Relaxed structures from a DFT study of these cases:
- Fe on Ga's site with added H near the interface of amorphous SiO2 on amorphous InGaZnO4 (model 2)
- Fe on Ga's site near the interface of amorphous SiO2 on amorphous InGaZnO4 (model 2)

They can include metastable forms and reference structures, such as a clean host or a free molecule. Learned potentials proposed many of the starting structures, and made any amorphous part.

A periodic cell (FeGa19HIn20O150Si35Zn20, net moment 4 μB), relaxed in HSE06:
246
Lattice="11 0 0 0 11 0 0 0 26.7144" pbc="T T T"
In 8.213 5.622 0.026
O 1.298 6.945 0.072
O 3.52 9.13 0.098
In 10.946 9.143 0.12
Zn 8.917 1.147 0.228
O 6.901 1.35 0.158
Zn 10.624 3.431 0.609
O 7.17 3.849 0.56
O 6.633 6.842 0.716
O 6.801 9.421 0.89
Zn 5.842 0.06 1.027
O 9.691 10.593 1.019
Ga 2.506 10.579 1.128
Zn 2.751 7.686 1.224
O 9.861 7.907 1.414
Zn 10.978 6.323 1.648
O 4.178 0.02 1.843
O 9.42 2.39 1.762
Zn 2.268 2.635 1.76
O 3.911 6.322 1.778
O 1.488 9.158 1.803
O 0.871 4.141 1.975
O 9.071 5.39 2.027
O 1.569 0.9 2.137
In 8.5 9.266 2.27
Zn 10.464 0.79 2.505
In 5.709 6.691 2.624
In 7.898 3.465 2.684
O 3.382 3.42 3.056
O 1.243 6.768 3.087
In 2.809 5.38 3.311
O 6.551 2.08 3.416
O 7.456 7.715 3.352
Ga 4.495 10.259 3.536
O 6.784 5.138 3.643
Ga 1.54 8.537 3.644
O 8.872 10.861 3.561
Ga 8.524 6.112 3.689
O 6.308 10.246 3.734
O 3.448 8.755 3.752
In 0.123 3.644 3.863
Zn 4.741 2.454 4.02
Zn 1.859 0.782 4.249
O 0.153 1.665 4.253
O 9.209 4.104 4.386
O 3.794 0.661 4.499
Ga 7.285 0.727 4.481
O 4.423 6.306 4.457
O 0.838 9.976 4.597
O 1.546 4.678 5.14
Zn 6.869 8.773 5.096
Zn 10 0.099 5.203
O 9.417 6.755 5.174
Ga 5.769 5.234 5.369
Ga 3.698 7.787 5.528
O 4.633 3.714 5.627
O 1.743 7.76 5.576
O 8.602 1.423 5.66
O 6.616 6.883 5.981
O 5.005 9.094 5.958
O 8.303 9.642 6.113
O 6.155 0.997 6.194
Ga 2.817 3.669 6.184
In 0.303 6.338 6.261
O 2.427 1.859 6.353
In 4.267 0.117 6.527
In 9.09 3.265 6.49
O 7.159 4.458 6.489
Ga 1.049 9.494 6.468
Ga 8.23 6.149 6.623
O 0.012 0.018 6.907
O 3.98 6.754 7.079
Zn 6.165 2.757 7.193
O 9.734 5.217 7.244
O 2.661 9.879 7.223
Zn 7.83 0.438 7.331
Ga 0.943 1.487 7.451
O 10.924 2.99 7.484
Zn 5.653 7.734 7.514
O 10.832 8.363 7.468
Ga 9.004 8.875 7.61
O 2.792 4.218 7.911
O 8.03 2.332 8.149
O 8.184 7.278 8.147
O 1.085 6.161 8.29
H 6.976 4.822 8.421
Ga 2.983 6.043 8.435
O 4.392 0.507 8.572
Zn 0.081 4.486 8.773
O 8.316 10.124 8.787
Zn 3.323 2.6 8.87
O 5.34 2.926 8.88
O 1.674 1.494 9.146
O 5.43 8.736 9.063
In 3.533 9.688 9.16
O 7.064 5.084 9.346
Ga 0.592 7.891 9.271
O 2.491 7.881 9.591
Ga 8.612 6.168 9.723
Ga 8.504 2.8 9.86
O 4.095 5.885 9.894
O 0.397 9.641 10.075
Zn 9.704 10.59 10.076
O 9.838 1.542 10.246
O 9.469 4.433 10.161
O 10.166 7.18 10.173
In 5.212 1.32 10.346
Fe 5.324 4.42 10.255
Ga 0.588 1.993 10.529
In 6.845 8.932 10.509
O 3.82 2.889 10.831
O 0.968 3.817 10.812
O 3.463 10.618 11.052
O 7.249 2.305 11.154
O 7.791 7.072 11.168
Ga 3.62 7.158 11.175
O 6.053 10.731 11.356
O 8.595 9.739 11.554
Ga 2.63 3.963 11.666
In 1.534 10.148 11.728
Zn 10.478 4.7 11.94
O 5.268 7.957 11.904
O 0.925 1.154 12.106
O 2.813 5.752 12.208
In 9.605 7.977 12.226
O 2.667 8.322 12.334
In 7.618 0.513 12.437
O 5.457 4.793 12.415
Zn 6.782 3.45 12.82
O 10.739 6.362 12.801
In 4.307 9.716 12.811
In 6.667 6.463 12.852
Zn 1.465 6.975 13.234
O 0.239 9.15 13.247
O 2.627 3.461 13.422
O 8.107 4.75 13.53
O 6.225 1.795 13.564
O 10.344 3.464 13.618
O 2.406 10.534 13.797
O 8.996 0.672 13.852
In 1.002 2.151 13.895
O 8.123 7.659 13.865
In 3.796 5.093 14.033
O 5.514 10.466 14.26
O 5.364 6.433 14.535
Si 1.106 9.856 14.453
Si 9.172 4.083 14.583
Si 5.598 0.972 14.816
O 0.189 0.074 15.042
O 2.385 6.482 14.995
Si 9.552 10.985 15.164
O 4.168 1.602 15.25
O 8.265 3.02 15.417
Si 8.177 8.146 15.409
O 9.041 9.49 15.415
O 1.415 8.824 15.649
O 1.654 2.527 15.736
O 9.857 4.968 15.779
O 4.045 8.354 15.78
Si 5.334 7.382 15.853
Si 2.55 7.737 16.01
O 6.652 8.276 15.961
O 6.593 1.117 16.102
Si 3.183 2.519 16.122
O 3.926 4.067 16.109
O 9.199 0.813 16.497
Si 7.976 1.854 16.496
O 8.874 7.193 16.491
Si 9.411 5.813 17.089
O 5.123 6.307 17.054
Si 4.671 4.8 17.403
O 2.449 7.453 17.591
O 3.181 2.057 17.662
O 5.941 3.929 17.801
O 7.973 2.428 18.004
O 8.269 5.064 17.955
O 10.572 6.163 18.16
O 0.766 0.812 18.391
Si 7.392 3.834 18.505
O 3.668 4.812 18.648
Si 2.04 1.801 18.76
Si 2.558 7.894 19.137
O 9.894 9.794 19.242
O 1.396 3.182 19.293
O 2.964 9.44 19.364
Si 10.878 0.075 19.541
Si 10.862 6.542 19.71
O 1.145 7.509 19.797
O 2.928 1.067 19.905
O 3.663 7.052 19.947
O 7.3 3.832 20.113
Si 3.795 5.464 20.126
O 9.938 1.143 20.343
O 9.707 7.44 20.425
Si 2.582 10.591 20.444
O 0.106 5.146 20.517
Si 9.324 9.003 20.58
O 0.988 10.531 20.602
Si 1.256 4.01 20.668
O 5.225 5.248 20.777
O 2.639 4.783 21.016
O 7.737 9.051 20.956
Si 6.463 4.426 21.36
Si 9.413 0.592 21.778
O 1.006 2.91 21.83
O 9.851 9.987 21.82
O 7.796 0.522 21.915
O 3.258 10.44 21.876
O 7.366 5.443 22.198
Si 7.29 9.989 22.227
O 5.861 3.238 22.277
O 5.703 9.831 22.323
O 10.039 1.532 22.927
Si 4.422 10.558 22.957
Si 0.452 2.278 23.192
O 4.876 1.051 23.357
O 9.597 4.95 23.434
O 8.813 7.353 23.384
Si 8.234 5.839 23.489
Si 5.293 2.578 23.611
O 7.886 9.693 23.719
O 1.351 1.21 24.039
O 3.925 3.28 24.19
O 0.445 3.467 24.278
O 3.858 9.834 24.278
O 0.898 5.989 24.393
Si 8.873 8.603 24.407
Si 10.734 4.873 24.544
O 6.417 2.754 24.778
O 7.459 5.572 24.851
O 3.141 7.326 24.919
O 10.306 9.092 24.892
O 5.556 8.297 25.448
Si 3.98 8.653 25.35
Si 2.038 6.291 25.495
Si 1.144 1.255 25.657
Si 3.435 3.439 25.714
O 8.143 8.094 25.798
O 2.781 4.891 25.93
O 10.149 4.896 26.084
O 10.714 1.796 26.178
O 2.317 2.333 26.265
O 1.47 10.8 26.281
Si 6.304 2.805 26.396
Si 6.716 8.197 26.54
O 4.705 3.077 26.689

A periodic cell (Ga20In20O150Si35Zn20), relaxed in r2SCAN:
245
Lattice="11 0 0 0 11 0 0 0 26.7144" pbc="T T T"
In 8.252 5.698 0.061
O 1.284 6.969 0.086
In 10.966 9.113 0.11
Zn 8.94 1.14 0.248
O 6.937 1.381 0.199
O 3.522 9.116 0.151
Zn 10.639 3.429 0.613
O 7.195 3.893 0.569
O 6.616 6.881 0.722
O 6.803 9.47 0.903
O 9.713 10.575 1.022
Ga 2.52 10.568 1.141
Zn 5.903 0.143 1.179
Zn 2.738 7.679 1.269
O 9.824 7.85 1.352
Zn 10.969 6.297 1.665
O 9.457 2.386 1.789
Zn 2.282 2.615 1.751
O 3.883 6.281 1.756
O 1.468 9.157 1.82
O 4.181 0.036 1.872
O 0.899 4.156 1.971
O 1.562 0.89 2.139
O 9.083 5.381 2.057
In 8.506 9.239 2.266
Zn 10.479 0.759 2.513
In 5.685 6.689 2.616
In 7.89 3.458 2.669
O 3.39 3.385 3.056
O 1.206 6.761 3.116
In 2.781 5.346 3.307
O 6.534 2.036 3.365
O 7.453 7.701 3.371
O 6.761 5.121 3.622
Ga 4.49 10.236 3.558
O 8.886 10.834 3.565
Ga 8.513 6.083 3.732
Ga 1.52 8.533 3.658
O 3.44 8.727 3.724
O 6.312 10.238 3.722
In 0.116 3.624 3.85
Zn 4.748 2.44 4.036
Zn 1.87 0.784 4.243
O 0.159 1.644 4.274
O 9.204 4.104 4.387
O 4.408 6.293 4.442
O 3.789 0.655 4.5
Ga 7.279 0.719 4.482
O 0.84 9.982 4.614
O 1.546 4.661 5.149
Zn 6.867 8.747 5.091
Zn 10.01 0.082 5.2
O 9.376 6.752 5.224
Ga 5.747 5.214 5.352
Ga 3.694 7.771 5.511
O 8.607 1.395 5.636
O 4.605 3.698 5.639
O 1.745 7.765 5.592
O 4.98 9.108 5.932
O 6.593 6.868 5.991
O 8.259 9.633 6.147
O 6.142 1.037 6.205
Ga 2.796 3.641 6.213
In 0.269 6.327 6.251
O 2.448 1.814 6.386
O 7.162 4.412 6.382
In 4.248 0.169 6.545
In 9.089 3.242 6.473
Ga 1.047 9.48 6.486
Ga 8.163 6.073 6.696
O 10.977 10.987 6.931
O 3.995 6.727 7.058
Zn 7.811 0.415 7.323
Zn 6.196 2.837 7.251
O 9.716 5.196 7.288
O 2.651 9.902 7.267
O 10.97 2.992 7.405
Ga 0.931 1.451 7.458
Zn 5.646 7.756 7.488
O 10.822 8.333 7.467
Ga 8.991 8.825 7.614
O 2.769 4.175 7.956
O 8.007 2.283 8.11
O 8.14 7.247 8.192
O 1.112 6.157 8.27
Ga 3.008 6.018 8.417
O 4.401 0.607 8.607
Zn 0.146 4.454 8.733
O 8.321 10.084 8.815
Zn 3.292 2.535 8.924
O 5.311 3.084 8.938
O 5.441 8.77 9.028
O 1.627 1.449 9.165
In 3.549 9.712 9.174
Ga 0.639 7.864 9.262
O 7.339 4.786 9.436
O 2.574 7.796 9.599
Ga 8.671 6.102 9.723
Ga 8.424 2.988 9.782
O 4.246 5.833 9.82
Ga 5.61 4.575 10.03
O 0.46 9.633 10.036
Zn 9.776 10.657 10.016
O 9.791 1.614 10.181
O 9.669 4.435 10.157
O 10.208 7.181 10.163
In 5.268 1.35 10.409
In 6.958 8.972 10.399
Ga 0.539 2.03 10.526
O 1.073 3.809 10.839
O 3.765 2.717 10.875
O 7.258 2.255 11.096
O 7.83 7.112 11.103
O 3.49 10.622 11.058
Ga 3.701 7.118 11.163
O 6.09 10.681 11.366
O 8.704 9.782 11.533
Ga 2.734 3.919 11.688
In 1.556 10.169 11.724
Zn 10.597 4.704 11.915
O 5.71 4.755 11.905
O 5.31 7.928 11.869
O 0.836 1.132 12.095
O 2.931 5.719 12.219
In 9.632 7.97 12.175
O 2.719 8.313 12.313
In 7.697 0.524 12.37
Zn 6.814 3.419 12.737
In 6.682 6.427 12.752
O 10.773 6.354 12.803
In 4.378 9.704 12.781
Zn 1.447 7.098 13.172
O 0.293 9.097 13.279
O 6.199 1.805 13.513
O 2.594 3.44 13.456
O 8.051 4.75 13.528
O 10.335 3.503 13.607
O 9.001 0.78 13.847
O 8.153 7.602 13.799
O 2.41 10.565 13.787
In 0.935 2.119 13.89
In 3.491 5.123 14.226
O 5.525 10.464 14.28
O 5.279 6.267 14.417
Si 1.121 9.888 14.466
Si 9.153 4.114 14.566
Si 5.597 0.989 14.788
O 0.157 0.091 15.012
Si 9.516 0.013 15.136
O 2.172 6.529 15.059
O 4.154 1.592 15.241
Si 8.164 8.131 15.328
O 8.953 9.525 15.307
O 8.278 3.043 15.422
O 4.022 8.268 15.642
O 1.612 2.49 15.74
Si 5.297 7.272 15.719
O 1.435 8.941 15.733
O 9.827 5.025 15.754
O 6.608 8.17 15.805
Si 2.511 7.787 16.038
O 6.582 1.163 16.082
Si 3.143 2.46 16.128
O 3.847 4.036 16.151
O 9.176 0.804 16.497
Si 7.974 1.877 16.493
O 8.875 7.264 16.479
O 5.089 6.255 16.97
Si 9.376 5.859 17.07
Si 4.635 4.774 17.419
O 2.509 7.511 17.619
O 3.15 2.003 17.67
O 5.901 3.904 17.833
O 8.206 5.112 17.911
O 7.98 2.458 18.001
O 10.533 6.182 18.162
O 0.727 0.809 18.413
Si 7.377 3.859 18.501
O 3.634 4.841 18.663
Si 2.004 1.798 18.779
Si 2.555 7.922 19.18
O 1.373 3.2 19.281
O 9.856 9.794 19.272
O 2.959 9.465 19.427
Si 10.841 0.076 19.57
Si 10.835 6.554 19.714
O 1.118 7.527 19.786
O 2.883 1.096 19.952
O 3.64 7.061 20.001
O 7.315 3.869 20.113
Si 3.776 5.469 20.155
O 9.905 1.149 20.373
O 9.679 7.439 20.448
O 0.088 5.156 20.518
Si 2.549 10.617 20.5
Si 9.289 9.002 20.617
O 0.952 10.534 20.634
Si 1.232 4.011 20.672
O 5.217 5.242 20.782
O 2.62 4.773 21.037
O 7.699 9.051 20.992
Si 6.469 4.439 21.372
Si 9.382 0.597 21.814
O 0.971 2.897 21.821
O 7.76 0.532 21.94
O 9.82 9.989 21.855
O 3.212 10.483 21.938
O 7.361 5.462 22.217
O 5.877 3.242 22.287
Si 7.245 9.999 22.258
O 5.657 9.838 22.356
O 10.019 1.535 22.963
Si 4.391 10.584 23.009
Si 0.443 2.277 23.205
O 4.876 1.072 23.395
O 9.606 4.967 23.441
O 8.809 7.377 23.389
Si 8.239 5.856 23.508
Si 5.308 2.599 23.635
O 7.852 9.71 23.747
O 1.356 1.209 24.042
O 3.943 3.316 24.211
O 0.46 3.478 24.281
O 3.82 9.87 24.334
O 0.907 6.006 24.401
Si 8.864 8.628 24.416
Si 10.745 4.884 24.553
O 6.442 2.771 24.796
O 7.477 5.59 24.88
O 3.149 7.337 24.946
O 10.304 9.125 24.879
O 5.559 8.341 25.447
Si 3.975 8.671 25.387
Si 2.039 6.303 25.517
Si 1.159 1.244 25.665
Si 3.447 3.452 25.74
O 8.14 8.118 25.813
O 2.765 4.895 25.962
O 10.168 4.9 26.1
O 10.727 1.793 26.187
O 2.335 2.325 26.275
O 1.489 10.786 26.283
Si 6.331 2.833 26.417
Si 6.709 8.246 26.553
O 4.724 3.096 26.711
